Relaxed structures: P63/mmc Nb2AlC(0001) on P63/m Ba4Ta2O9(10-10)

12 cells of Nb2AlC(0001) on 1 of Ba4Ta2O9(10-10), with [11-20] along [1-210]; the film is strained by +2.0% and −2.0% in the plane and +0.1% along its normal. The learned potential PET-MAD placed the film on the substrate, for up to three pairs of terminations. DFT then relaxed up to 6 Å on each side of the interface, with the rest of the substrate held and the rest of the film rigid, and the same atoms of each slab alone.

The interface (24 Al, 32 Ba, 24 C, 48 Nb, 72 O and 16 Ta atoms), relaxed in r2SCAN+rVV10:
216
Lattice="6.0694 0 0 0 16.4172 0 0 0 50.4" pbc="T T F"
O 5.56 9.933 7.066
Ba 3.077 10.426 7.07
Ba 3.089 14.191 7.069
O 5.569 14.692 7.072
O 1.23 12.307 7.695
O 4.557 12.311 8.136
Ta 0.007 10.805 8.614
Ta 0.015 13.809 8.617
O 1.645 9.925 9.072
O 1.654 14.685 9.077
O 4.831 10.023 9.826
O 4.841 14.597 9.829
O 0.296 12.307 10.187
Ba 3.052 8.214 10.475
Ba 3.039 12.316 10.455
Ba 3.061 16.407 10.467
Ba 3.114 4.103 10.817
O 5.847 4.1 10.804
O 1.495 1.842 11.176
O 1.492 6.356 11.174
O 4.533 1.688 11.674
O 4.531 6.513 11.675
Ta 0.064 2.595 12.138
Ta 0.062 5.605 12.14
Ba 6.059 10.38 12.15
Ba 6.061 14.256 12.153
O 2.642 9.966 12.281
O 2.644 14.663 12.281
O 1.482 4.101 12.826
O 4.198 12.313 12.925
O 4.834 4.1 13.175
O 1.576 12.313 13.428
O 0.415 1.774 13.825
O 0.415 6.435 13.825
Ba 3.035 2.171 13.935
Ba 3.035 6.038 13.935
Ta 3.035 10.827 13.935
Ta 3.035 13.799 13.935
O 4.665 9.983 14.397
O 4.665 14.643 14.397
O 1.82 9.983 15.116
O 1.82 14.643 15.116
O 3.325 12.313 15.453
Ba 0 0 15.687
Ba 0 4.104 15.687
Ba 0 8.209 15.687
Ba 0 12.313 15.687
O 2.745 4.104 15.922
O 4.249 1.774 16.259
O 4.249 6.435 16.259
O 1.405 1.774 16.978
O 1.405 6.435 16.978
Ta 3.035 2.618 17.439
Ta 3.035 5.59 17.439
Ba 3.035 10.379 17.439
Ba 3.035 14.246 17.439
O 5.654 9.983 17.549
O 5.654 14.643 17.549
O 4.494 4.104 17.947
O 1.169 12.313 18.182
O 1.866 4.104 18.449
O 4.61 12.313 18.684
O 3.45 1.774 19.082
O 3.45 6.435 19.082
Ba 0 2.171 19.192
Ba 0 6.038 19.192
Ta 0 10.827 19.192
Ta 0 13.799 19.192
O 1.63 9.983 19.653
O 1.63 14.643 19.653
O 4.855 9.983 20.373
O 4.855 14.643 20.373
O 0.29 12.313 20.709
Ba 3.035 0 20.944
Ba 3.035 4.104 20.944
Ba 3.035 8.209 20.944
Ba 3.035 12.313 20.944
O 5.779 4.104 21.178
O 1.214 1.774 21.515
O 1.214 6.435 21.515
O 4.439 1.774 22.235
O 4.439 6.435 22.235
Ta 0 2.618 22.696
Ta 0 5.59 22.696
Ba 0 10.379 22.696
Ba 0 14.246 22.696
O 2.619 9.983 22.806
O 2.619 14.643 22.806
O 1.451 4.105 23.274
O 4.247 12.315 23.412
O 4.894 4.105 23.72
O 1.557 12.314 23.828
O 0.38 1.735 24.337
O 0.38 6.475 24.336
Ba 3.05 2.111 24.48
Ba 3.049 6.103 24.475
Ta 2.996 10.824 24.476
Ta 2.995 13.807 24.478
O 4.591 9.88 24.912
O 4.59 14.752 24.913
O 1.578 10.088 25.475
O 1.576 14.544 25.473
O 3.341 12.316 25.801
Ba 6.042 12.316 25.942
Ba 0.072 4.107 26.075
Ba 0.02 8.309 26.159
Ba 0.019 16.325 26.16
O 2.947 4.115 26.461
O 4.503 6.33 26.949
O 4.504 1.897 26.954
O 1.624 1.821 27.118
O 1.62 6.401 27.118
Ta 3.085 2.663 27.949
Ta 3.087 5.567 27.943
O 4.466 4.121 28.713
O 1.826 4.118 28.917
Ba 0.006 1.891 29.157
Ba 0.011 6.308 29.159
O 3.221 1.68 29.592
O 3.224 6.591 29.575
Nb 3.165 1.307 31.568
Nb 3.166 6.794 31.557
Nb 1.621 4.107 31.691
Nb 4.689 4.107 31.741
Nb 0.123 12.311 31.742
Nb 3.159 12.291 31.745
Nb 1.623 9.57 31.767
Nb 4.695 9.573 31.77
Nb 1.636 15.055 31.769
Nb 4.68 15.056 31.771
Nb 0.124 1.39 31.863
Nb 0.125 6.847 31.873
C 3.15 3.167 32.871
C 1.666 5.879 32.947
C 3.159 8.629 32.91
C 1.641 11.388 32.931
C 4.676 11.389 32.933
C 0.123 14.12 32.934
C 3.158 14.117 32.927
C 1.663 0.43 32.955
C 4.651 0.431 32.959
C 0.127 3.227 32.983
C 4.65 5.887 32.96
C 0.124 8.674 32.985
Nb 1.662 2.257 34.181
Nb 4.653 2.256 34.186
Nb 0.124 4.986 34.226
Nb 3.153 4.992 34.186
Nb 1.659 7.721 34.196
Nb 4.659 7.722 34.198
Nb 0.124 10.469 34.207
Nb 3.158 10.465 34.2
Nb 1.642 13.197 34.185
Nb 4.674 13.196 34.185
Nb 0.121 15.935 34.215
Nb 3.155 15.934 34.207
Al 0.123 1.307 36.443
Al 3.158 1.307 36.443
Al 1.64 4.043 36.443
Al 4.675 4.043 36.443
Al 0.123 6.78 36.443
Al 3.158 6.78 36.443
Al 1.64 9.516 36.443
Al 4.675 9.516 36.443
Al 0.123 12.252 36.443
Al 3.158 12.252 36.443
Al 1.64 14.988 36.443
Al 4.675 14.988 36.443
Nb 1.64 2.231 38.676
Nb 4.675 2.231 38.676
Nb 0.123 4.967 38.676
Nb 3.158 4.967 38.676
Nb 1.64 7.703 38.676
Nb 4.675 7.703 38.676
Nb 0.123 10.439 38.676
Nb 3.158 10.439 38.676
Nb 1.64 13.175 38.676
Nb 4.675 13.175 38.676
Nb 0.123 15.912 38.676
Nb 3.158 15.912 38.676
C 1.639 0.414 39.929
C 4.673 0.414 39.929
C 0.121 3.15 39.929
C 3.156 3.15 39.929
C 1.639 5.886 39.929
C 4.673 5.886 39.929
C 0.121 8.622 39.929
C 3.156 8.622 39.929
C 1.639 11.359 39.929
C 4.673 11.359 39.929
C 0.121 14.095 39.929
C 3.156 14.095 39.929
Nb 0.122 1.33 41.166
Nb 3.156 1.33 41.166
Nb 1.639 4.066 41.166
Nb 4.674 4.066 41.166
Nb 0.122 6.803 41.166
Nb 3.156 6.803 41.166
Nb 1.639 9.539 41.166
Nb 4.674 9.539 41.166
Nb 0.122 12.275 41.166
Nb 3.156 12.275 41.166
Nb 1.639 15.011 41.166
Nb 4.674 15.011 41.166
Al 1.644 2.258 43.382
Al 4.679 2.258 43.382
Al 0.127 4.995 43.382
Al 3.161 4.995 43.382
Al 1.644 7.731 43.382
Al 4.679 7.731 43.382
Al 0.127 10.467 43.382
Al 3.161 10.467 43.382
Al 1.644 13.203 43.382
Al 4.679 13.203 43.382
Al 0.127 15.939 43.382
Al 3.161 15.939 43.382

The strained slab of P63/mmc Nb2AlC(0001) alone (24 Al, 24 C and 48 Nb atoms), relaxed in r2SCAN+rVV10:
96
Lattice="6.0694 0 0 0 16.4172 0 0 0 25.6" pbc="T T F"
Nb 0.125 1.386 6.973
Nb 3.16 1.386 6.973
Nb 1.643 4.122 6.973
Nb 4.677 4.122 6.973
Nb 0.125 6.859 6.973
Nb 3.16 6.858 6.973
Nb 1.643 9.595 6.973
Nb 4.677 9.595 6.973
Nb 0.125 12.331 6.973
Nb 3.16 12.331 6.973
Nb 1.643 15.067 6.973
Nb 4.677 15.067 6.973
C 1.643 0.465 8.156
C 4.677 0.465 8.156
C 0.125 3.201 8.156
C 3.16 3.201 8.156
C 1.643 5.937 8.156
C 4.677 5.937 8.156
C 0.125 8.673 8.156
C 3.16 8.673 8.156
C 1.643 11.409 8.156
C 4.677 11.41 8.156
C 0.125 14.145 8.156
C 3.16 14.145 8.156
Nb 1.643 2.281 9.413
Nb 4.678 2.281 9.413
Nb 0.125 5.018 9.413
Nb 3.16 5.018 9.413
Nb 1.643 7.754 9.413
Nb 4.678 7.754 9.413
Nb 0.125 10.49 9.413
Nb 3.16 10.49 9.413
Nb 1.643 13.226 9.413
Nb 4.677 13.226 9.413
Nb 0.125 15.962 9.413
Nb 3.16 15.962 9.413
Al 0.126 1.336 11.661
Al 3.16 1.336 11.661
Al 1.643 4.072 11.661
Al 4.678 4.072 11.661
Al 0.126 6.808 11.661
Al 3.16 6.808 11.661
Al 1.643 9.545 11.661
Al 4.678 9.545 11.661
Al 0.126 12.281 11.661
Al 3.16 12.281 11.661
Al 1.643 15.017 11.661
Al 4.678 15.017 11.661
Nb 1.643 2.26 13.894
Nb 4.678 2.26 13.894
Nb 0.125 4.996 13.894
Nb 3.16 4.996 13.894
Nb 1.643 7.732 13.894
Nb 4.678 7.732 13.894
Nb 0.125 10.468 13.894
Nb 3.16 10.468 13.894
Nb 1.643 13.204 13.894
Nb 4.678 13.204 13.894
Nb 0.125 15.941 13.894
Nb 3.16 15.941 13.894
C 1.641 0.442 15.147
C 4.676 0.442 15.147
C 0.124 3.179 15.147
C 3.159 3.179 15.147
C 1.641 5.915 15.147
C 4.676 5.915 15.147
C 0.124 8.651 15.147
C 3.159 8.651 15.147
C 1.641 11.387 15.147
C 4.676 11.387 15.147
C 0.124 14.123 15.147
C 3.159 14.123 15.147
Nb 0.124 1.359 16.384
Nb 3.159 1.359 16.384
Nb 1.642 4.095 16.384
Nb 4.676 4.095 16.384
Nb 0.124 6.832 16.384
Nb 3.159 6.832 16.384
Nb 1.642 9.568 16.384
Nb 4.676 9.568 16.384
Nb 0.124 12.304 16.384
Nb 3.159 12.304 16.384
Nb 1.642 15.04 16.384
Nb 4.676 15.04 16.384
Al 1.647 2.287 18.601
Al 4.681 2.287 18.601
Al 0.129 5.023 18.601
Al 3.164 5.023 18.601
Al 1.647 7.76 18.601
Al 4.681 7.76 18.601
Al 0.129 10.496 18.601
Al 3.164 10.496 18.601
Al 1.647 13.232 18.601
Al 4.681 13.232 18.601
Al 0.129 15.968 18.601
Al 3.164 15.968 18.601

The interface (24 Al, 32 Ba, 24 C, 48 Nb, 72 O and 16 Ta atoms), relaxed in r2SCAN+rVV10:
216
Lattice="6.0694 0 0 0 16.4172 0 0 0 50.4" pbc="T T F"
O 5.56 9.933 7.072
Ba 3.077 10.426 7.076
Ba 3.089 14.191 7.075
O 5.569 14.692 7.078
O 1.23 12.307 7.7
O 4.557 12.311 8.141
Ta 0.007 10.805 8.62
Ta 0.015 13.809 8.622
O 1.645 9.925 9.078
O 1.654 14.685 9.082
O 4.831 10.023 9.832
O 4.841 14.597 9.835
O 0.296 12.307 10.193
Ba 3.052 8.214 10.481
Ba 3.039 12.316 10.461
Ba 3.061 16.407 10.473
Ba 3.114 4.103 10.823
O 5.847 4.1 10.81
O 1.495 1.842 11.182
O 1.492 6.356 11.18
O 4.533 1.688 11.679
O 4.531 6.513 11.68
Ta 0.064 2.595 12.144
Ta 0.062 5.605 12.146
Ba 6.059 10.38 12.156
Ba 6.061 14.256 12.158
O 2.642 9.966 12.287
O 2.644 14.663 12.287
O 1.482 4.101 12.832
O 4.198 12.313 12.93
O 4.834 4.1 13.181
O 1.576 12.313 13.434
O 0.415 1.774 13.831
O 0.415 6.435 13.831
Ba 3.035 2.171 13.941
Ba 3.035 6.038 13.941
Ta 3.035 10.827 13.941
Ta 3.035 13.799 13.941
O 4.665 9.983 14.402
O 4.665 14.643 14.402
O 1.82 9.983 15.122
O 1.82 14.643 15.122
O 3.325 12.313 15.458
Ba 0 0 15.693
Ba 0 4.104 15.693
Ba 0 8.209 15.693
Ba 0 12.313 15.693
O 2.745 4.104 15.928
O 4.249 1.774 16.264
O 4.249 6.435 16.264
O 1.405 1.774 16.984
O 1.405 6.435 16.984
Ta 3.035 2.618 17.445
Ta 3.035 5.59 17.445
Ba 3.035 10.379 17.445
Ba 3.035 14.246 17.445
O 5.654 9.983 17.555
O 5.654 14.643 17.555
O 4.494 4.104 17.953
O 1.169 12.313 18.188
O 1.866 4.104 18.455
O 4.61 12.313 18.69
O 3.45 1.774 19.088
O 3.45 6.435 19.088
Ba 0 2.171 19.197
Ba 0 6.038 19.197
Ta 0 10.827 19.197
Ta 0 13.799 19.197
O 1.63 9.983 19.659
O 1.63 14.643 19.659
O 4.855 9.983 20.378
O 4.855 14.643 20.378
O 0.29 12.313 20.715
Ba 3.035 0 20.95
Ba 3.035 4.104 20.95
Ba 3.035 8.209 20.95
Ba 3.035 12.313 20.95
O 5.779 4.104 21.184
O 1.214 1.774 21.521
O 1.214 6.435 21.521
O 4.439 1.774 22.24
O 4.439 6.435 22.24
Ta 0 2.618 22.702
Ta 0 5.59 22.702
Ba 0 10.379 22.702
Ba 0 14.246 22.702
O 2.619 9.983 22.811
O 2.619 14.643 22.811
O 1.447 4.111 23.27
O 4.254 12.309 23.427
O 4.892 4.109 23.712
O 1.561 12.315 23.828
O 0.379 1.744 24.345
O 0.364 6.464 24.363
Ba 3.047 2.146 24.491
Ba 3.056 6.123 24.487
Ta 2.997 10.814 24.487
Ta 2.992 13.804 24.484
O 4.587 9.871 24.929
O 4.595 14.733 24.925
O 1.574 10.083 25.479
O 1.578 14.541 25.484
O 3.331 12.31 25.811
Ba 6.033 12.317 25.91
Ba 0.064 4.158 26.062
Ba 0.016 16.338 26.159
Ba 0.015 8.317 26.252
O 2.926 4.165 26.407
O 4.491 1.884 26.942
O 4.426 6.451 27.035
O 1.649 1.779 27.121
O 1.528 6.431 27.271
Ta 3.085 2.665 27.942
Ta 3.048 5.598 27.982
O 4.463 4.136 28.518
O 1.79 4.083 28.743
Ba 0.017 2.12 29.105
Ba 6.057 6.039 29.367
O 3.265 1.758 29.666
O 3.175 6.441 29.754
Al 3.285 1.512 31.481
Al 3.126 6.644 31.549
Al 1.913 10.162 31.627
Al 0.33 8.158 31.683
Al 4.64 9.992 31.66
Al 0.245 12.526 31.682
Al 3.355 12.507 31.719
Al 4.919 15.131 31.737
Al 1.635 3.976 31.785
Al 4.916 3.985 31.814
Al 1.699 15.097 31.754
Al 0.262 1.133 31.972
Nb 3.298 5.078 33.847
Nb 1.789 2.316 33.947
Nb 0.269 5.105 33.921
Nb 1.809 7.864 33.881
Nb 4.803 7.858 33.864
Nb 0.268 10.574 33.894
Nb 3.306 16.037 33.913
Nb 4.814 2.312 33.956
Nb 3.307 10.607 33.988
Nb 1.788 13.301 33.961
Nb 4.83 13.313 33.971
Nb 0.273 15.98 34.065
C 1.796 6.03 35.124
C 4.81 6.025 35.118
C 1.798 0.524 35.225
C 4.813 0.521 35.227
C 0.268 3.29 35.163
C 3.301 3.282 35.168
C 0.267 8.748 35.15
C 3.308 8.766 35.159
C 1.78 11.487 35.205
C 4.829 11.492 35.206
C 3.304 14.226 35.209
C 0.275 14.177 35.254
Nb 3.304 1.466 36.448
Nb 1.787 4.213 36.414
Nb 4.818 4.213 36.413
Nb 0.267 6.932 36.393
Nb 3.306 6.929 36.387
Nb 1.782 9.655 36.423
Nb 4.826 9.654 36.424
Nb 0.27 1.476 36.453
Nb 0.271 12.384 36.462
Nb 3.305 12.4 36.46
Nb 1.798 15.13 36.469
Nb 4.815 15.131 36.47
Al 1.786 2.403 38.666
Al 4.821 2.403 38.666
Al 0.269 5.139 38.666
Al 3.304 5.139 38.666
Al 1.786 7.876 38.666
Al 4.821 7.876 38.666
Al 0.269 10.612 38.666
Al 3.304 10.612 38.666
Al 1.786 13.348 38.666
Al 4.821 13.348 38.666
Al 0.269 16.084 38.666
Al 3.304 16.084 38.666
Nb 0.273 1.476 40.903
Nb 3.308 1.476 40.903
Nb 1.791 4.212 40.903
Nb 4.825 4.212 40.903
Nb 0.273 6.948 40.903
Nb 3.308 6.948 40.903
Nb 1.791 9.685 40.903
Nb 4.825 9.685 40.903
Nb 0.273 12.421 40.903
Nb 3.308 12.421 40.903
Nb 1.791 15.157 40.903
Nb 4.825 15.157 40.903
C 1.789 0.551 42.156
C 4.824 0.551 42.156
C 0.272 3.287 42.156
C 3.306 3.287 42.156
C 1.789 6.024 42.156
C 4.824 6.024 42.156
C 0.272 8.76 42.156
C 3.306 8.76 42.156
C 1.789 11.496 42.156
C 4.824 11.496 42.156
C 0.272 14.232 42.156
C 3.306 14.232 42.156
Nb 1.789 2.366 43.327
Nb 4.824 2.366 43.327
Nb 0.272 5.103 43.327
Nb 3.306 5.103 43.327
Nb 1.789 7.839 43.327
Nb 4.824 7.839 43.327
Nb 0.272 10.575 43.327
Nb 3.306 10.575 43.327
Nb 1.789 13.311 43.327
Nb 4.824 13.311 43.327
Nb 0.272 16.047 43.327
Nb 3.306 16.047 43.327

The strained slab of P63/mmc Nb2AlC(0001) alone (24 Al, 24 C and 48 Nb atoms), relaxed in r2SCAN+rVV10:
96
Lattice="6.0694 0 0 0 16.4172 0 0 0 25.6" pbc="T T F"
Al 0.275 1.461 6.996
Al 3.31 1.462 6.996
Al 1.793 4.197 6.996
Al 4.827 4.198 6.995
Al 0.275 6.934 6.995
Al 3.31 6.934 6.996
Al 1.792 9.671 6.996
Al 4.827 9.67 6.996
Al 0.275 12.407 6.996
Al 3.309 12.406 6.996
Al 1.792 15.143 6.996
Al 4.827 15.143 6.996
Nb 1.791 2.389 9.21
Nb 4.826 2.389 9.21
Nb 0.274 5.125 9.21
Nb 3.309 5.125 9.21
Nb 1.791 7.862 9.21
Nb 4.826 7.861 9.21
Nb 0.274 10.598 9.21
Nb 3.309 10.598 9.21
Nb 1.791 13.334 9.21
Nb 4.826 13.334 9.21
Nb 0.274 16.07 9.21
Nb 3.309 16.07 9.21
C 1.791 0.574 10.462
C 4.826 0.574 10.462
C 0.274 3.31 10.462
C 3.309 3.31 10.462
C 1.791 6.046 10.462
C 4.826 6.046 10.462
C 0.274 8.783 10.462
C 3.309 8.783 10.462
C 1.791 11.519 10.462
C 4.826 11.519 10.462
C 0.274 14.255 10.462
C 3.309 14.255 10.462
Nb 0.274 1.491 11.71
Nb 3.308 1.491 11.71
Nb 1.791 4.227 11.71
Nb 4.826 4.227 11.71
Nb 0.274 6.963 11.71
Nb 3.308 6.963 11.71
Nb 1.791 9.7 11.71
Nb 4.826 9.7 11.71
Nb 0.274 12.436 11.71
Nb 3.308 12.436 11.71
Nb 1.791 15.172 11.71
Nb 4.826 15.172 11.71
Al 1.788 2.425 13.939
Al 4.822 2.425 13.939
Al 0.27 5.161 13.939
Al 3.305 5.161 13.939
Al 1.788 7.897 13.939
Al 4.822 7.897 13.939
Al 0.27 10.634 13.939
Al 3.305 10.634 13.939
Al 1.788 13.37 13.939
Al 4.822 13.37 13.939
Al 0.27 16.106 13.939
Al 3.305 16.106 13.939
Nb 0.275 1.498 16.176
Nb 3.31 1.498 16.176
Nb 1.792 4.234 16.176
Nb 4.827 4.234 16.176
Nb 0.275 6.97 16.176
Nb 3.31 6.97 16.176
Nb 1.792 9.706 16.176
Nb 4.827 9.706 16.176
Nb 0.275 12.443 16.176
Nb 3.31 12.443 16.176
Nb 1.792 15.179 16.176
Nb 4.827 15.179 16.176
C 1.79 0.573 17.429
C 4.825 0.573 17.429
C 0.273 3.309 17.429
C 3.308 3.309 17.429
C 1.79 6.045 17.429
C 4.825 6.045 17.429
C 0.273 8.782 17.429
C 3.308 8.782 17.429
C 1.79 11.518 17.429
C 4.825 11.518 17.429
C 0.273 14.254 17.429
C 3.308 14.254 17.429
Nb 1.791 2.388 18.6
Nb 4.825 2.388 18.6
Nb 0.273 5.124 18.6
Nb 3.308 5.124 18.6
Nb 1.791 7.861 18.6
Nb 4.825 7.861 18.6
Nb 0.273 10.597 18.6
Nb 3.308 10.597 18.6
Nb 1.791 13.333 18.6
Nb 4.825 13.333 18.6
Nb 0.273 16.069 18.6
Nb 3.308 16.069 18.6
